Relaxed surfaces of Ti4N3 (R-3m)

Miller indices refer to the conventional cell with roughly a = 3.0 Å, c = 29.1 Å. A slab's termination, or an adsorbate's site, needn't be the most stable one. Unless it was free, the lattice is the bulk crystal's, which may come from another functional.

A (0001) slab (3 N and 4 Ti atoms), relaxed in r2SCAN:
7
Lattice="2.9923 0 0 -1.4962 2.5914 0 0 0 21.9324" pbc="T T F"
Ti 0 0 7.385
N 0 1.728 8.505
Ti 1.496 0.864 9.711
N 0 0 10.966
Ti 0 1.728 12.222
N 1.496 0.864 13.427
Ti 0 0 14.548

A (0001) slab with Cl added as an adsorbate (1 Cl, 21 N and 28 Ti atoms), relaxed in r2SCAN with the first 28 atoms held:
50
Lattice="-1.4962 7.7743 0 -7.4808 2.5914 0 0 0 21.9324" pbc="T T F"
Ti 0 0 6.135
Ti -4.488 2.591 6.135
Ti -1.496 2.591 6.135
Ti -5.985 5.183 6.135
Ti -2.992 5.183 6.135
Ti -7.481 7.774 6.135
Ti -4.488 7.774 6.135
N -2.992 1.728 7.255
N -7.481 4.319 7.255
N -4.488 4.319 7.255
N -1.496 4.319 7.255
N -5.985 6.91 7.255
N -2.992 6.91 7.255
N -7.481 9.502 7.255
Ti -1.496 0.864 8.461
Ti -5.985 3.455 8.461
Ti -2.992 3.455 8.461
Ti -7.481 6.047 8.461
Ti -4.488 6.047 8.461
Ti -1.496 6.047 8.461
Ti -5.985 8.638 8.461
N 0 0 9.716
N -4.488 2.591 9.716
N -1.496 2.591 9.716
N -5.985 5.183 9.716
N -2.992 5.183 9.716
N -7.481 7.774 9.716
N -4.488 7.774 9.716
Ti -2.992 1.728 10.984
Ti -7.485 4.321 10.97
Ti -4.488 4.314 10.97
Ti -1.499 4.315 10.967
Ti -5.98 6.913 10.97
Ti -2.995 6.914 10.967
Ti -7.477 9.502 10.967
N -1.497 0.866 12.197
N -6 3.467 12.164
N -2.994 3.453 12.197
N -4.491 6.028 12.164
N -1.496 6.047 12.16
N -7.463 6.053 12.164
N -5.983 8.637 12.196
Ti -4.515 2.604 13.306
Ti -1.473 2.607 13.306
Ti -5.985 5.183 13.28
Ti -2.99 5.211 13.285
Ti -4.487 7.746 13.306
Ti -7.507 7.761 13.285
Ti -8.953 10.35 13.285
Cl -2.992 1.728 15.083

A (0001) slab with Cl added as an adsorbate (1 Cl, 21 N and 28 Ti atoms), relaxed in r2SCAN with the first 28 atoms held:
50
Lattice="-1.4962 7.7743 0 -7.4808 2.5914 0 0 0 21.9324" pbc="T T F"
Ti 0 0 6.135
Ti -4.488 2.591 6.135
Ti -1.496 2.591 6.135
Ti -5.985 5.183 6.135
Ti -2.992 5.183 6.135
Ti -7.481 7.774 6.135
Ti -4.488 7.774 6.135
N -2.992 1.728 7.255
N -7.481 4.319 7.255
N -4.488 4.319 7.255
N -1.496 4.319 7.255
N -5.985 6.91 7.255
N -2.992 6.91 7.255
N -7.481 9.502 7.255
Ti -1.496 0.864 8.461
Ti -5.985 3.455 8.461
Ti -2.992 3.455 8.461
Ti -7.481 6.047 8.461
Ti -4.488 6.047 8.461
Ti -1.496 6.047 8.461
Ti -5.985 8.638 8.461
N 0 0 9.716
N -4.488 2.591 9.716
N -1.496 2.591 9.716
N -5.985 5.183 9.716
N -2.992 5.183 9.716
N -7.481 7.774 9.716
N -4.488 7.774 9.716
Ti -3.002 1.734 10.971
Ti -7.471 4.324 10.971
Ti -4.488 4.319 10.971
Ti -1.494 4.313 10.973
Ti -5.981 6.915 10.973
Ti -2.993 6.899 10.971
Ti -7.487 9.503 10.973
N -1.496 0.864 12.153
N -2.996 3.447 12.174
N -5.99 3.462 12.174
N -7.475 6.045 12.176
N -4.479 6.048 12.174
N -1.501 6.043 12.176
N -5.986 8.644 12.176
Ti -4.521 2.606 13.284
Ti -1.494 2.596 13.319
Ti -2.989 5.148 13.284
Ti -5.956 5.204 13.284
Ti -7.481 7.774 13.285
Ti -4.494 7.774 13.319
Ti -8.974 10.362 13.319
Cl -1.496 0.864 15.119

A (0001) slab with OH added as an adsorbate (1 H, 21 N, 1 O and 28 Ti atoms), relaxed in r2SCAN with the first 28 atoms held:
51
Lattice="-1.4962 7.7743 0 -7.4808 2.5914 0 0 0 21.9324" pbc="T T F"
Ti 0 0 6.135
Ti -4.488 2.591 6.135
Ti -1.496 2.591 6.135
Ti -5.985 5.183 6.135
Ti -2.992 5.183 6.135
Ti -7.481 7.774 6.135
Ti -4.488 7.774 6.135
N -2.992 1.728 7.255
N -7.481 4.319 7.255
N -4.488 4.319 7.255
N -1.496 4.319 7.255
N -5.985 6.91 7.255
N -2.992 6.91 7.255
N -7.481 9.502 7.255
Ti -1.496 0.864 8.461
Ti -5.985 3.455 8.461
Ti -2.992 3.455 8.461
Ti -7.481 6.047 8.461
Ti -4.488 6.047 8.461
Ti -1.496 6.047 8.461
Ti -5.985 8.638 8.461
N 0 0 9.716
N -4.488 2.591 9.716
N -1.496 2.591 9.716
N -5.985 5.183 9.716
N -2.992 5.183 9.716
N -7.481 7.774 9.716
N -4.488 7.774 9.716
Ti -2.992 1.728 10.98
Ti -7.484 4.327 10.97
Ti -4.493 4.312 10.97
Ti -1.496 4.315 10.963
Ti -5.977 6.91 10.97
Ti -2.996 6.912 10.963
Ti -7.478 9.504 10.963
N -1.494 0.865 12.189
N -5.993 3.466 12.171
N -2.995 3.457 12.189
N -7.468 6.048 12.171
N -4.493 6.034 12.17
N -1.496 6.047 12.157
N -5.985 8.635 12.188
Ti -4.483 2.589 13.323
Ti -1.501 2.588 13.324
Ti -5.984 5.183 13.285
Ti -2.994 5.221 13.273
Ti -7.512 7.754 13.273
Ti -4.49 7.781 13.323
Ti -8.943 10.348 13.274
O -2.991 1.725 14.581
H -2.992 1.724 15.542

A (0001) slab with OH added as an adsorbate (1 H, 21 N, 1 O and 28 Ti atoms), relaxed in r2SCAN with the first 28 atoms held:
51
Lattice="-1.4962 7.7743 0 -7.4808 2.5914 0 0 0 21.9324" pbc="T T F"
Ti 0 0 6.135
Ti -4.488 2.591 6.135
Ti -1.496 2.591 6.135
Ti -5.985 5.183 6.135
Ti -2.992 5.183 6.135
Ti -7.481 7.774 6.135
Ti -4.488 7.774 6.135
N -2.992 1.728 7.255
N -7.481 4.319 7.255
N -4.488 4.319 7.255
N -1.496 4.319 7.255
N -5.985 6.91 7.255
N -2.992 6.91 7.255
N -7.481 9.502 7.255
Ti -1.496 0.864 8.461
Ti -5.985 3.455 8.461
Ti -2.992 3.455 8.461
Ti -7.481 6.047 8.461
Ti -4.488 6.047 8.461
Ti -1.496 6.047 8.461
Ti -5.985 8.638 8.461
N 0 0 9.716
N -4.488 2.591 9.716
N -1.496 2.591 9.716
N -5.985 5.183 9.716
N -2.992 5.183 9.716
N -7.481 7.774 9.716
N -4.488 7.774 9.716
Ti -2.978 1.735 10.97
Ti -7.481 4.319 10.969
Ti -4.486 4.307 10.976
Ti -1.487 4.327 10.976
Ti -5.986 6.894 10.97
Ti -3.004 6.914 10.976
Ti -7.494 9.511 10.97
N -5.985 8.638 12.115
N -1.504 0.87 12.178
N -5.986 3.445 12.178
N -2.988 3.455 12.179
N -7.471 6.05 12.178
N -4.491 6.042 12.179
N -1.499 6.051 12.179
Ti -0.035 0.012 13.28
Ti -4.486 2.56 13.328
Ti -1.468 2.614 13.281
Ti -5.978 5.146 13.281
Ti -2.992 5.182 13.286
Ti -7.456 7.791 13.328
Ti -4.516 7.787 13.328
O -5.986 8.634 14.618
H -5.986 8.634 15.58
